Relaxed point defects in Bi2Mg4O9 (P-3c1)

Each is one defect in a periodic cell, named by the atoms that it adds and removes. Nearby atoms may have rearranged, and its site needn't be the most stable one. Unless it was free, the lattice is the bulk crystal's, which may come from another functional.

One interstitial F atom (Bi16FMg32O72, charge +2, atomic moments summing to 0.9 μB), loosely relaxed in r2SCAN:
121
Lattice="10.5745 0 0 5.2872 9.1578 0 0 0 14.2295" pbc="T T T"
Mg 5.254 3.139 0.235
Mg 7.896 7.625 0.246
Mg 10.618 3.109 0.292
Mg 13.27 7.581 0.37
O 3.418 0.147 1.192
O 8.644 0.19 1.218
O 1.081 1.589 1.233
O 3.49 2.875 1.231
O 6.046 4.736 1.221
O 11.349 4.762 1.221
O 3.735 6.135 1.233
O 9.002 6.186 1.238
O 6.092 7.483 1.199
O 11.412 7.452 1.246
F 6.316 1.711 1.306
O 8.791 2.902 1.275
Bi 10.566 0.026 2.042
Bi 2.655 4.578 2.057
Bi 7.931 4.615 2.059
Bi 10.505 9.059 2.129
Mg 2.623 1.548 2.712
Mg 5.286 6.12 2.709
Mg 10.583 6.054 2.734
Mg 7.982 1.562 2.788
O 1.579 0 3.583
O 6.843 0.028 3.561
O 4.497 1.346 3.577
O 9.807 1.38 3.6
O 7.132 3.225 3.589
O 12.431 3.228 3.598
O 4.221 4.585 3.599
O 9.499 4.58 3.605
O 12.439 5.95 3.597
O 7.135 5.956 3.599
O 9.787 7.755 3.643
O 15.063 7.816 3.575
Mg 5.288 3.066 4.489
Mg 10.578 3.066 4.503
Mg 7.911 7.63 4.506
Mg 13.221 7.633 4.487
Bi 5.277 0.007 5.211
Bi 10.573 0.008 5.152
Bi 7.925 4.587 5.159
Bi 13.219 4.586 5.168
O 3.713 2.999 5.945
O 13.952 9.033 5.938
O 6.122 1.719 5.958
O 11.393 1.719 5.957
O 8.989 3.017 5.962
O 6.029 4.443 5.964
O 11.323 4.451 5.966
O 8.751 6.294 5.971
O 14.045 6.3 5.959
O 6.346 7.586 5.956
O 11.644 7.589 5.961
O 8.665 9.029 5.966
Mg 2.625 1.542 6.896
Mg 7.939 1.539 6.913
Mg 5.281 6.11 6.908
Mg 10.569 6.102 6.915
Mg 5.278 3.072 7.38
Mg 10.563 3.063 7.382
Mg 7.909 7.627 7.388
Mg 13.223 7.633 7.375
O 7.184 0.139 8.341
O 1.881 0.151 8.308
O 4.209 1.591 8.325
O 9.495 1.588 8.321
O 1.802 2.882 8.322
O 4.523 4.724 8.325
O 9.819 4.721 8.344
O 6.856 6.146 8.34
O 4.453 7.458 8.321
O 9.737 7.45 8.326
O 7.079 2.86 8.353
O 12.141 6.18 8.355
Bi 5.277 0.011 9.082
Bi 10.565 0.016 9.11
Bi 7.923 4.57 9.144
Bi 13.203 4.587 9.125
Mg 7.92 1.537 9.806
Mg 2.601 1.564 9.768
Mg 5.284 6.103 9.784
Mg 10.549 6.111 9.808
O 8.861 9.118 10.601
O 9.013 0.019 10.66
O 6.006 1.343 10.733
O 11.349 1.389 10.685
O 3.403 3.236 10.705
O 8.703 3.211 10.725
O 6.347 4.576 10.711
O 11.641 4.621 10.716
O 3.439 5.942 10.682
O 8.7 5.937 10.699
O 6.028 7.8 10.691
O 11.309 7.837 10.742
Mg 13.236 7.609 11.441
Mg 5.263 3.083 11.586
Mg 10.583 3.09 11.599
Mg 7.822 7.562 11.557
Bi 4.98 0.009 12.144
Bi 10.596 0.042 12.235
Bi 7.919 4.579 12.263
Bi 13.209 4.636 12.266
O 7.69 0.179 12.696
O 9.427 7.539 13.042
O 4.416 1.743 13.075
O 9.851 1.772 13.087
O 6.87 3 13.122
O 12.164 3.076 13.095
O 4.535 4.48 13.062
O 9.805 4.464 13.094
O 7.06 6.284 13.064
O 12.396 6.393 13.061
O 14.755 7.654 13.069
O 7.202 9.043 13.054
O 11.956 9.131 13.592
Mg 2.611 1.574 14.037
Mg 5.28 6.125 14.031
Mg 10.571 6.125 14.018
Mg 8.109 1.694 14.072

One interstitial Co atom (Bi16CoMg32O72, charge +3), loosely relaxed in r2SCAN:
121
Lattice="10.5745 0 0 5.2872 9.1578 0 0 0 14.2295" pbc="T T T"
Mg 10.59 3.043 0.215
Mg 7.914 7.62 0.216
Mg 13.217 7.649 0.216
O 3.379 0.143 1.189
O 8.651 0.166 1.19
O 1.107 1.582 1.19
O 8.759 2.854 1.189
O 11.291 4.712 1.219
O 3.722 6.156 1.189
O 9.01 6.18 1.219
O 6.104 7.409 1.189
O 11.423 7.42 1.22
O 6.191 1.744 1.295
O 3.701 2.922 1.297
O 5.967 4.49 1.295
Bi 0.001 -0.001 1.981
Bi 7.988 4.583 1.985
Bi 13.183 4.626 1.988
Bi 10.55 9.104 1.987
Co 5.286 3.052 2.385
Mg 2.612 1.514 2.674
Mg 7.956 1.505 2.674
Mg 5.292 6.136 2.674
Mg 10.573 6.104 2.7
O 4.556 1.59 3.419
O 6.918 3.15 3.418
O 4.386 4.415 3.419
O 1.57 0.002 3.542
O 9.788 1.357 3.542
O 4.504 7.796 3.542
O 6.833 0.005 3.553
O 1.874 3.236 3.554
O 9.465 4.538 3.566
O 7.152 5.913 3.554
O 12.484 5.927 3.565
O 9.771 7.847 3.565
Mg 10.553 3.022 4.451
Mg 13.254 7.627 4.45
Mg 7.914 7.664 4.45
Mg 5.287 3.052 4.8
Bi 5.287 9.157 5.119
Bi 7.944 4.649 5.161
Bi 13.149 4.554 5.159
Bi 10.629 9.108 5.159
O 11.394 1.723 5.907
O 8.94 2.994 5.865
O 11.256 4.438 5.908
O 14.084 6.244 5.865
O 8.79 6.347 5.907
O 11.676 7.528 5.907
O 6.37 7.585 5.908
O 13.958 9.004 5.907
O 8.698 9.074 5.865
O 6.099 1.675 5.993
O 3.689 3.035 5.993
O 6.071 4.443 5.994
Mg 2.63 1.529 6.906
Mg 7.935 1.512 6.905
Mg 5.296 6.116 6.905
Mg 10.574 6.105 6.912
Mg 10.563 3.045 7.367
Mg 7.929 7.643 7.367
Mg 13.228 7.625 7.367
Mg 5.286 3.052 7.514
O 1.888 0.141 8.282
O 7.178 0.125 8.287
O 4.209 1.561 8.321
O 9.507 1.565 8.282
O 1.804 2.878 8.287
O 7.116 2.865 8.32
O 4.533 4.732 8.32
O 9.813 4.718 8.28
O 12.155 6.14 8.28
O 6.876 6.156 8.287
O 4.464 7.451 8.283
O 9.753 7.458 8.28
Bi 10.573 0 9.109
Bi 7.933 4.59 9.115
Bi 13.205 4.576 9.12
Bi 10.582 9.149 9.122
Mg 2.64 1.515 9.776
Mg 7.941 1.529 9.776
Mg 5.278 6.113 9.776
Mg 10.573 6.105 9.785
O 8.995 0.005 10.666
O 0.793 1.365 10.665
O 6.082 1.352 10.655
O 3.415 3.215 10.654
O 8.731 3.223 10.663
O 6.364 4.591 10.654
O 11.631 4.576 10.678
O 8.72 5.952 10.678
O 13.991 5.953 10.663
O 6.072 7.787 10.666
O 11.369 7.784 10.678
O 8.996 9.141 10.663
Mg 5.286 3.052 11.422
Mg 10.579 3.049 11.556
Mg 7.925 7.628 11.556
Mg 13.218 7.638 11.557
Bi -0.001 -0.001 12.192
Bi 7.947 4.573 12.201
Bi 13.212 4.597 12.196
Bi 10.56 9.144 12.196
O 4.415 1.698 12.981
O 9.79 1.712 13.04
O 6.893 2.974 12.981
O 4.549 4.483 12.98
O 14.769 7.622 13.04
O 7.162 8.979 13.04
O 12.213 3.041 13.119
O 9.821 4.432 13.061
O 7.099 6.215 13.12
O 12.398 6.288 13.062
O 9.501 7.592 13.061
O 12.407 9.056 13.119
Mg 2.635 1.461 13.93
Mg 7.991 1.551 13.931
Mg 5.235 6.144 13.931
Mg 10.574 6.104 13.963
Mg 5.287 3.052 14.133

One interstitial Co atom (Bi16CoMg32O72, charge +1, atomic moments summing to 1.7 μB), loosely relaxed in r2SCAN:
121
Lattice="10.5745 0 0 5.2872 9.1578 0 0 0 14.2295" pbc="T T T"
Mg 10.562 3.049 0.236
Mg 7.922 7.647 0.22
Mg 13.236 7.664 0.233
O 3.393 0.132 1.188
O 8.675 0.179 1.173
O 1.107 1.587 1.18
O 8.75 2.83 1.181
O 11.107 4.728 1.212
O 3.779 6.265 1.189
O 8.991 6.253 1.211
O 6.144 7.424 1.191
O 11.435 7.429 1.187
O 6.216 1.731 1.295
O 3.756 2.822 1.283
O 5.935 4.485 1.293
Bi 13.129 4.641 1.836
Bi 8.001 4.609 1.952
Bi 10.56 9.082 2.024
Bi 5.3 9.153 1.988
Co 5.285 3.032 2.39
Mg 2.627 1.541 2.677
Mg 7.955 1.509 2.674
Mg 5.262 6.113 2.679
Mg 10.571 6.096 2.699
O 4.571 1.586 3.422
O 6.939 3.162 3.444
O 1.574 0.007 3.548
O 9.791 1.356 3.548
O 4.395 4.393 3.458
O 12.476 5.929 3.547
O 4.504 7.8 3.549
O 12.146 9.152 3.526
O 1.846 3.2 3.572
O 9.462 4.536 3.571
O 7.136 5.926 3.562
O 9.763 7.811 3.555
Mg 13.227 7.613 4.442
Mg 10.569 3.026 4.459
Mg 7.92 7.656 4.454
Mg 5.292 3.051 4.812
Bi 13.18 4.534 5.069
Bi 7.926 4.628 5.13
Bi 5.284 9.147 5.118
Bi 10.62 9.115 5.22
O 11.373 1.702 5.94
O 8.956 3.005 5.885
O 11.306 4.422 5.919
O 14.089 6.222 5.856
O 8.78 6.316 5.921
O 11.7 7.495 5.937
O 6.345 7.569 5.918
O 8.616 9.045 5.905
O 13.958 9.004 5.918
O 6.134 1.734 6.04
O 3.687 3.037 6.012
O 6.077 4.452 6.018
Mg 2.622 1.526 6.889
Mg 7.944 1.523 6.895
Mg 5.283 6.106 6.89
Mg 10.59 6.081 6.879
Mg 10.569 3.052 7.345
Mg 7.927 7.643 7.339
Mg 13.226 7.606 7.336
Mg 5.294 3.048 7.487
O 1.888 0.134 8.304
O 7.196 0.119 8.297
O 4.207 1.563 8.326
O 9.505 1.579 8.294
O 1.794 2.855 8.311
O 7.116 2.865 8.342
O 4.548 4.725 8.339
O 9.831 4.717 8.293
O 12.155 6.144 8.304
O 6.867 6.172 8.301
O 4.453 7.443 8.291
O 9.754 7.446 8.281
Bi 10.566 0.001 9.099
Bi 7.936 4.598 9.097
Bi 13.208 4.568 9.095
Bi 10.586 9.146 9.099
Mg 2.641 1.51 9.776
Mg 7.941 1.534 9.775
Mg 5.278 6.116 9.776
Mg 10.578 6.104 9.776
O 6.082 1.346 10.649
O 8.999 0.01 10.663
O 0.791 1.372 10.671
O 3.414 3.216 10.654
O 8.727 3.23 10.659
O 6.359 4.594 10.655
O 11.635 4.574 10.679
O 8.716 5.957 10.665
O 13.99 5.951 10.662
O 6.071 7.796 10.667
O 11.375 7.785 10.675
O 9.005 9.137 10.655
Mg 5.285 3.048 11.429
Mg 10.571 3.058 11.561
Mg 7.926 7.634 11.553
Mg 13.226 7.641 11.561
Bi 0.008 0.014 12.203
Bi 7.931 4.581 12.196
Bi 13.212 4.599 12.2
Bi 10.568 9.142 12.203
O 4.42 1.704 12.954
O 9.778 1.727 13.028
O 6.885 2.974 12.973
O 9.806 4.441 13.035
O 4.547 4.485 12.987
O 9.497 7.584 13.034
O 14.781 7.625 13.02
O 7.181 9.005 13.031
O 12.211 3.048 13.133
O 7.089 6.238 13.102
O 12.398 6.286 13.071
O 12.434 9.059 13.091
Mg 2.666 1.479 13.978
Mg 7.981 1.556 13.953
Mg 10.551 6.108 13.994
Mg 5.234 6.154 13.972
Mg 5.285 3.039 14.15

One interstitial Co atom (Bi16CoMg32O72, charge +2, atomic moments summing to 0.8 μB), loosely relaxed in r2SCAN:
121
Lattice="10.5745 0 0 5.2872 9.1578 0 0 0 14.2295" pbc="T T T"
Mg 10.584 3.043 0.222
Mg 7.915 7.624 0.221
Mg 13.22 7.648 0.222
O 3.367 0.14 1.186
O 8.646 0.164 1.189
O 1.108 1.589 1.189
O 8.765 2.84 1.184
O 11.249 4.71 1.214
O 3.734 6.18 1.183
O 9.016 6.206 1.212
O 6.112 7.407 1.189
O 11.436 7.407 1.214
O 6.202 1.751 1.29
O 3.711 2.895 1.292
O 5.95 4.49 1.29
Bi 7.991 4.59 1.971
Bi 13.175 4.625 1.956
Bi 10.552 9.1 1.975
Bi 5.288 9.157 1.983
Co 5.287 3.05 2.386
Mg 2.618 1.519 2.675
Mg 7.952 1.509 2.674
Mg 5.289 6.129 2.673
Mg 10.574 6.102 2.698
O 4.56 1.588 3.425
O 6.917 3.151 3.423
O 4.386 4.412 3.428
O 1.572 0.004 3.545
O 9.785 1.359 3.546
O 4.505 7.794 3.545
O 6.839 0.003 3.555
O 1.869 3.23 3.561
O 9.466 4.54 3.565
O 7.15 5.92 3.556
O 12.483 5.926 3.565
O 9.773 7.844 3.564
Mg 10.552 3.027 4.453
Mg 13.251 7.624 4.45
Mg 7.918 7.661 4.45
Mg 5.288 3.053 4.803
Bi -0.001 -0.001 5.114
Bi 13.154 4.551 5.149
Bi 7.941 4.646 5.163
Bi 10.628 9.113 5.16
O 11.397 1.72 5.913
O 8.949 2.988 5.879
O 11.259 4.437 5.914
O 14.085 6.247 5.872
O 8.792 6.351 5.915
O 11.679 7.528 5.917
O 6.366 7.585 5.914
O 13.958 9.005 5.912
O 8.688 9.072 5.873
O 6.105 1.684 6.005
O 3.692 3.03 6.004
O 6.06 4.442 6.008
Mg 2.63 1.528 6.9
Mg 7.938 1.513 6.9
Mg 5.294 6.114 6.9
Mg 10.576 6.104 6.902
Mg 10.562 3.046 7.354
Mg 7.932 7.644 7.355
Mg 13.229 7.622 7.355
Mg 5.287 3.053 7.501
O 1.892 0.139 8.288
O 7.186 0.123 8.293
O 4.21 1.563 8.325
O 9.508 1.568 8.287
O 1.8 2.872 8.294
O 7.115 2.864 8.327
O 4.536 4.73 8.328
O 9.818 4.719 8.286
O 12.154 6.143 8.286
O 6.874 6.161 8.292
O 4.462 7.448 8.287
O 9.752 7.455 8.285
Bi 0 -0.001 9.104
Bi 7.934 4.593 9.114
Bi 13.203 4.574 9.115
Bi 10.585 9.148 9.117
Mg 2.64 1.514 9.775
Mg 7.942 1.53 9.775
Mg 5.277 6.112 9.775
Mg 10.573 6.105 9.783
O 8.996 0.005 10.666
O 0.793 1.365 10.666
O 6.082 1.351 10.653
O 3.415 3.214 10.653
O 8.731 3.224 10.661
O 6.362 4.591 10.653
O 11.631 4.575 10.677
O 8.719 5.953 10.676
O 13.99 5.951 10.662
O 6.072 7.788 10.665
O 11.37 7.785 10.677
O 8.999 9.141 10.661
Mg 5.286 3.052 11.424
Mg 10.577 3.049 11.557
Mg 7.925 7.629 11.557
Mg 13.219 7.637 11.558
Bi 0 0.001 12.193
Bi 7.945 4.574 12.197
Bi 13.212 4.596 12.196
Bi 10.561 9.144 12.196
O 4.415 1.701 12.974
O 9.785 1.714 13.036
O 6.89 2.972 12.976
O 4.551 4.482 12.977
O 14.772 7.62 13.036
O 7.165 8.985 13.037
O 12.21 3.039 13.114
O 9.82 4.434 13.053
O 7.096 6.221 13.111
O 12.396 6.29 13.056
O 9.501 7.591 13.054
O 12.412 9.057 13.111
Mg 2.639 1.466 13.947
Mg 7.986 1.552 13.946
Mg 5.236 6.142 13.946
Mg 10.571 6.104 13.977
Mg 5.286 3.05 14.141

One interstitial Co atom (Bi16CoMg32O72, charge +4, atomic moments summing to 1 μB), loosely relaxed in r2SCAN:
121
Lattice="10.5745 0 0 5.2872 9.1578 0 0 0 14.2295" pbc="T T T"
Mg 10.589 3.037 0.207
Mg 7.911 7.622 0.208
Mg 13.22 7.654 0.209
O 3.39 0.156 1.197
O 8.645 0.174 1.19
O 1.117 1.583 1.19
O 8.739 2.849 1.2
O 11.262 4.708 1.232
O 3.731 6.142 1.199
O 9.017 6.2 1.235
O 6.099 7.404 1.185
O 11.435 7.405 1.236
O 6.139 1.766 1.294
O 3.717 2.944 1.298
O 5.974 4.461 1.291
Bi 0.001 0 1.981
Bi 8.006 4.594 1.988
Bi 13.159 4.634 1.975
Bi 10.549 9.08 1.998
Co 5.293 3.061 2.38
Mg 2.608 1.512 2.675
Mg 7.967 1.493 2.678
Mg 5.298 6.15 2.67
Mg 10.574 6.103 2.724
O 4.566 1.627 3.411
O 6.879 3.129 3.398
O 4.435 4.362 3.404
O 1.571 0.002 3.536
O 6.817 0.012 3.547
O 9.791 1.358 3.537
O 1.903 3.252 3.545
O 4.505 7.796 3.535
O 9.46 4.532 3.573
O 7.149 5.893 3.551
O 12.501 5.922 3.568
O 9.769 7.85 3.576
Mg 10.549 3.013 4.448
Mg 13.265 7.629 4.447
Mg 7.906 7.67 4.45
Mg 5.291 3.036 4.83
Bi 0.001 -0.001 5.116
Bi 13.129 4.56 5.194
Bi 7.959 4.664 5.193
Bi 10.633 9.09 5.191
O 11.398 1.728 5.896
O 8.934 2.985 5.856
O 11.229 4.437 5.898
O 14.099 6.242 5.853
O 8.802 6.37 5.902
O 11.691 7.505 5.898
O 6.372 7.582 5.901
O 13.955 9.004 5.898
O 8.692 9.083 5.858
O 6.1 1.665 6.005
O 3.685 3.039 5.997
O 6.077 4.441 5.994
Mg 2.625 1.53 6.915
Mg 7.937 1.506 6.916
Mg 5.301 6.118 6.914
Mg 10.574 6.107 6.927
Mg 10.56 3.04 7.376
Mg 7.926 7.649 7.378
Mg 13.234 7.625 7.376
Mg 5.286 3.051 7.54
O 1.884 0.145 8.28
O 7.176 0.12 8.285
O 4.206 1.559 8.321
O 9.508 1.561 8.279
O 1.804 2.885 8.28
O 7.121 2.865 8.32
O 4.532 4.736 8.318
O 9.809 4.719 8.272
O 12.158 6.136 8.271
O 6.881 6.152 8.281
O 4.468 7.453 8.279
O 9.755 7.463 8.274
Bi 10.573 -0.001 9.105
Bi 7.934 4.59 9.115
Bi 13.205 4.577 9.117
Bi 10.583 9.15 9.119
Mg 2.639 1.514 9.777
Mg 7.943 1.529 9.777
Mg 5.277 6.114 9.776
Mg 10.574 6.106 9.786
O 8.994 0.005 10.667
O 6.083 1.348 10.654
O 0.793 1.365 10.666
O 3.41 3.216 10.652
O 8.733 3.224 10.662
O 6.366 4.595 10.653
O 11.63 4.578 10.68
O 8.721 5.951 10.68
O 13.987 5.954 10.66
O 6.072 7.787 10.666
O 11.367 7.785 10.681
O 8.997 9.139 10.662
Mg 5.286 3.053 11.403
Mg 10.579 3.05 11.553
Mg 7.926 7.627 11.554
Mg 13.215 7.639 11.556
Bi -0.001 -0.001 12.188
Bi 7.949 4.571 12.201
Bi 13.212 4.601 12.196
Bi 10.556 9.145 12.198
O 4.405 1.699 12.971
O 9.799 1.713 13.042
O 6.896 2.969 12.973
O 4.551 4.494 12.969
O 14.763 7.631 13.043
O 7.158 8.972 13.042
O 12.22 3.052 13.134
O 9.815 4.43 13.074
O 7.104 6.206 13.133
O 12.402 6.286 13.077
O 9.5 7.597 13.073
O 12.394 9.06 13.134
Mg 2.628 1.456 13.905
Mg 8 1.549 13.903
Mg 5.232 6.156 13.902
Mg 10.572 6.106 13.953
Mg 5.28 3.057 14.094
